Relaxed structures from a DFT study of octafluorocyclobutane adsorbed on bare Ge(100), with buckled dimers (p(2×2))

They can include metastable forms and reference structures, such as a clean host or a free molecule. Learned potentials proposed many of the starting structures, and made any amorphous part.

A slab (C4F8Ge56H16), relaxed in r2SCAN+rVV10 with the first 32 atoms held:
84
Lattice="11.3135 0 0 0 11.3135 0 0 0 31" pbc="T T F"
H 3.683 0.842 5.007
H 9.322 0.855 5
H 4.815 1.974 5.007
H 10.459 1.992 5
H 0.855 3.665 5
H 6.498 3.683 5.007
H 1.992 4.802 5
H 7.63 4.815 5.007
H 3.665 6.511 5
H 9.34 6.498 5.007
H 4.802 7.649 5
H 10.472 7.63 5.007
H 0.842 9.34 5.007
H 6.511 9.322 5
H 1.974 10.472 5.007
H 7.649 10.459 5
Ge 2.828 0 5.938
Ge 8.485 0 5.938
Ge 0 2.828 5.938
Ge 5.657 2.828 5.938
Ge 2.828 5.657 5.938
Ge 8.485 5.657 5.938
Ge 0 8.485 5.938
Ge 5.657 8.485 5.938
Ge 1.414 1.414 7.353
Ge 7.071 1.414 7.353
Ge 4.243 4.243 7.353
Ge 9.899 4.243 7.353
Ge 1.414 7.071 7.353
Ge 7.071 7.071 7.353
Ge 4.243 9.899 7.353
Ge 9.899 9.899 7.353
Ge 11.306 0.007 8.762
Ge 8.531 2.781 8.758
Ge 2.781 2.876 8.759
Ge 0.009 5.65 8.759
Ge 5.649 5.664 8.762
Ge 2.875 8.438 8.76
Ge 8.437 8.533 8.759
Ge 5.663 11.306 8.76
Ge 4.217 1.439 10.078
Ge 7.096 4.216 10.078
Ge 9.877 7.098 10.075
Ge 1.44 9.874 10.08
Ge 9.921 1.392 10.262
Ge 1.393 4.269 10.263
Ge 4.264 7.048 10.266
Ge 7.043 9.921 10.263
Ge 2.83 0 11.467
Ge 5.654 2.828 11.465
Ge 8.49 5.657 11.458
Ge 11.312 8.486 11.466
Ge 8.479 0.001 11.717
Ge -0.001 2.833 11.715
Ge 2.828 5.659 11.727
Ge 5.654 8.484 11.726
Ge 7.229 7.095 13.047
Ge 1.564 1.453 13.05
Ge 7.1 1.567 13.058
Ge 4.213 4.09 13.06
Ge 9.748 4.212 13.055
Ge 1.441 7.225 13.062
Ge 9.856 9.746 13.053
Ge 4.089 9.87 13.066
Ge 4.961 0.697 13.846
Ge 6.359 4.956 13.833
Ge 10.616 6.352 13.843
Ge 0.674 10.636 13.824
Ge 3.264 2.389 14.669
Ge 8.049 3.268 14.67
Ge 8.918 8.042 14.668
Ge 2.355 8.955 14.657
F 5.312 7.565 15.806
F 3.218 5.905 15.979
F 5.222 4.398 16.856
C 3.744 6.292 17.144
C 4.857 7.4 17.06
F 7.021 6.276 17.383
F 4.557 8.576 17.601
C 4.798 5.3 17.757
C 5.814 6.487 17.91
F 2.775 6.605 18.009
F 4.438 4.691 18.882
F 5.924 6.905 19.175

A slab (C4F8Ge56H16), relaxed in r2SCAN+rVV10 with the first 32 atoms held:
84
Lattice="11.3135 0 0 0 11.3135 0 0 0 31" pbc="T T F"
H 3.683 0.842 5.007
H 9.322 0.855 5
H 4.815 1.974 5.007
H 10.459 1.992 5
H 0.855 3.665 5
H 6.498 3.683 5.007
H 1.992 4.802 5
H 7.63 4.815 5.007
H 3.665 6.511 5
H 9.34 6.498 5.007
H 4.802 7.649 5
H 10.472 7.63 5.007
H 0.842 9.34 5.007
H 6.511 9.322 5
H 1.974 10.472 5.007
H 7.649 10.459 5
Ge 2.828 0 5.938
Ge 8.485 0 5.938
Ge 0 2.828 5.938
Ge 5.657 2.828 5.938
Ge 2.828 5.657 5.938
Ge 8.485 5.657 5.938
Ge 0 8.485 5.938
Ge 5.657 8.485 5.938
Ge 1.414 1.414 7.353
Ge 7.071 1.414 7.353
Ge 4.243 4.243 7.353
Ge 9.899 4.243 7.353
Ge 1.414 7.071 7.353
Ge 7.071 7.071 7.353
Ge 4.243 9.899 7.353
Ge 9.899 9.899 7.353
Ge 11.307 0.008 8.759
Ge 8.533 2.782 8.759
Ge 2.782 2.875 8.759
Ge 0.007 5.649 8.762
Ge 5.65 5.662 8.76
Ge 2.876 8.437 8.759
Ge 8.438 8.531 8.758
Ge 5.664 11.306 8.762
Ge 4.213 1.436 10.08
Ge 7.092 4.213 10.078
Ge 9.869 7.092 10.079
Ge 1.437 9.872 10.075
Ge 9.927 1.394 10.263
Ge 1.393 4.265 10.266
Ge 4.265 7.043 10.263
Ge 7.049 9.921 10.262
Ge 5.653 2.825 11.467
Ge 8.481 5.649 11.466
Ge 11.31 8.485 11.459
Ge 2.824 11.307 11.466
Ge 8.492 0 11.715
Ge 0.004 2.83 11.727
Ge 2.829 5.655 11.726
Ge 5.659 8.48 11.717
Ge 1.444 7.231 13.049
Ge 1.573 1.446 13.064
Ge 7.116 1.567 13.051
Ge 4.219 4.092 13.065
Ge 9.75 4.218 13.059
Ge 7.227 7.106 13.06
Ge 9.875 9.751 13.054
Ge 4.093 9.86 13.051
Ge 4.985 0.678 13.824
Ge 6.359 4.966 13.846
Ge 10.618 6.363 13.835
Ge 0.701 10.621 13.844
Ge 3.303 2.359 14.657
Ge 8.05 3.268 14.669
Ge 8.93 8.054 14.67
Ge 2.391 8.922 14.669
F 1.921 5.311 15.809
F 0.247 3.227 15.959
F 10.058 5.228 16.849
C 0.632 3.741 17.13
C 1.747 4.85 17.059
F 0.628 7.016 17.387
F 2.918 4.541 17.605
C 10.957 4.795 17.748
C 0.834 5.806 17.91
F 0.938 2.764 17.988
F 10.345 4.43 18.87
F 1.248 5.91 19.177

A slab (C4F8Ge56H16), relaxed in r2SCAN+rVV10 with the first 32 atoms held:
84
Lattice="11.3135 0 0 0 11.3135 0 0 0 31" pbc="T T F"
H 3.683 0.842 5.007
H 9.322 0.855 5
H 4.815 1.974 5.007
H 10.459 1.992 5
H 0.855 3.665 5
H 6.498 3.683 5.007
H 1.992 4.802 5
H 7.63 4.815 5.007
H 3.665 6.511 5
H 9.34 6.498 5.007
H 4.802 7.649 5
H 10.472 7.63 5.007
H 0.842 9.34 5.007
H 6.511 9.322 5
H 1.974 10.472 5.007
H 7.649 10.459 5
Ge 2.828 0 5.938
Ge 8.485 0 5.938
Ge 0 2.828 5.938
Ge 5.657 2.828 5.938
Ge 2.828 5.657 5.938
Ge 8.485 5.657 5.938
Ge 0 8.485 5.938
Ge 5.657 8.485 5.938
Ge 1.414 1.414 7.353
Ge 7.071 1.414 7.353
Ge 4.243 4.243 7.353
Ge 9.899 4.243 7.353
Ge 1.414 7.071 7.353
Ge 7.071 7.071 7.353
Ge 4.243 9.899 7.353
Ge 9.899 9.899 7.353
Ge 11.306 0.006 8.762
Ge 8.532 2.781 8.758
Ge 2.782 2.876 8.759
Ge 0.009 5.65 8.759
Ge 5.649 5.664 8.762
Ge 2.876 8.438 8.76
Ge 8.437 8.533 8.759
Ge 5.663 11.306 8.76
Ge 4.213 1.435 10.078
Ge 7.093 4.212 10.079
Ge 9.873 7.093 10.075
Ge 1.437 9.87 10.08
Ge 9.923 1.393 10.262
Ge 1.395 4.271 10.263
Ge 4.266 7.05 10.266
Ge 7.045 9.923 10.264
Ge 5.65 2.824 11.466
Ge 8.486 5.653 11.459
Ge 11.309 8.48 11.466
Ge 2.825 11.309 11.468
Ge 8.482 0.003 11.717
Ge 0.002 2.836 11.715
Ge 2.832 5.66 11.727
Ge 5.657 8.486 11.726
Ge 7.235 7.102 13.049
Ge 1.57 1.461 13.053
Ge 7.107 1.571 13.059
Ge 4.222 4.095 13.059
Ge 9.753 4.219 13.054
Ge 1.448 7.229 13.064
Ge 9.864 9.751 13.05
Ge 4.094 9.876 13.065
Ge 4.968 0.703 13.846
Ge 6.367 4.963 13.835
Ge 10.623 6.358 13.844
Ge 0.682 10.643 13.824
Ge 3.272 2.396 14.67
Ge 8.056 3.273 14.67
Ge 8.926 8.05 14.668
Ge 2.362 8.96 14.658
F 5.329 7.582 15.802
F 3.244 5.912 15.975
F 5.25 4.408 16.849
C 3.769 6.299 17.14
C 4.879 7.412 17.056
F 7.046 6.29 17.368
F 4.577 8.584 17.602
C 4.827 5.31 17.751
C 5.841 6.499 17.901
F 2.8 6.609 18.006
F 4.471 4.701 18.877
F 5.957 6.915 19.166

A slab (C4F8Ge56H16), relaxed in r2SCAN+rVV10 with the first 32 atoms held:
84
Lattice="11.3135 0 0 0 11.3135 0 0 0 31" pbc="T T F"
H 3.683 0.842 5.007
H 9.322 0.855 5
H 4.815 1.974 5.007
H 10.459 1.992 5
H 0.855 3.665 5
H 6.498 3.683 5.007
H 1.992 4.802 5
H 7.63 4.815 5.007
H 3.665 6.511 5
H 9.34 6.498 5.007
H 4.802 7.649 5
H 10.472 7.63 5.007
H 0.842 9.34 5.007
H 6.511 9.322 5
H 1.974 10.472 5.007
H 7.649 10.459 5
Ge 2.828 0 5.938
Ge 8.485 0 5.938
Ge 0 2.828 5.938
Ge 5.657 2.828 5.938
Ge 2.828 5.657 5.938
Ge 8.485 5.657 5.938
Ge 0 8.485 5.938
Ge 5.657 8.485 5.938
Ge 1.414 1.414 7.353
Ge 7.071 1.414 7.353
Ge 4.243 4.243 7.353
Ge 9.899 4.243 7.353
Ge 1.414 7.071 7.353
Ge 7.071 7.071 7.353
Ge 4.243 9.899 7.353
Ge 9.899 9.899 7.353
Ge 11.306 0.006 8.76
Ge 8.532 2.781 8.759
Ge 2.781 2.875 8.758
Ge 0.007 5.65 8.761
Ge 5.651 5.665 8.76
Ge 2.877 8.438 8.759
Ge 8.438 8.531 8.76
Ge 5.663 11.307 8.762
Ge 4.219 1.443 10.079
Ge 7.1 4.222 10.076
Ge 9.877 7.098 10.08
Ge 1.443 9.877 10.078
Ge 9.92 1.386 10.262
Ge 1.39 4.264 10.263
Ge 4.269 7.048 10.264
Ge 7.045 9.92 10.265
Ge 2.833 -0.001 11.467
Ge 5.661 2.835 11.461
Ge 8.49 5.656 11.468
Ge 0.004 8.489 11.464
Ge 11.312 2.822 11.717
Ge 2.832 5.655 11.716
Ge 5.657 8.484 11.728
Ge 8.48 11.311 11.722
Ge 7.087 1.563 13.049
Ge 1.446 7.218 13.049
Ge 1.565 1.444 13.056
Ge 4.211 4.09 13.057
Ge 9.74 4.191 13.059
Ge 7.226 7.095 13.061
Ge 9.867 9.747 13.058
Ge 4.084 9.862 13.064
Ge 4.947 0.693 13.839
Ge 6.349 4.959 13.846
Ge 10.629 6.324 13.825
Ge 0.691 10.62 13.838
Ge 3.262 2.392 14.672
Ge 8.033 3.254 14.673
Ge 8.957 8.016 14.651
Ge 2.373 8.923 14.67
F 6.975 10.463 15.8
F 5.582 8.174 16.054
C 6.818 10.002 17.046
F 4.692 11.134 16.973
C 6.195 8.564 17.184
F 7.002 7.605 17.627
F 7.954 10.132 17.734
C 5.584 10.588 17.819
F 3.897 8.805 18.054
C 5.173 9.133 18.234
F 5.855 0.12 18.808
F 5.553 8.854 19.489
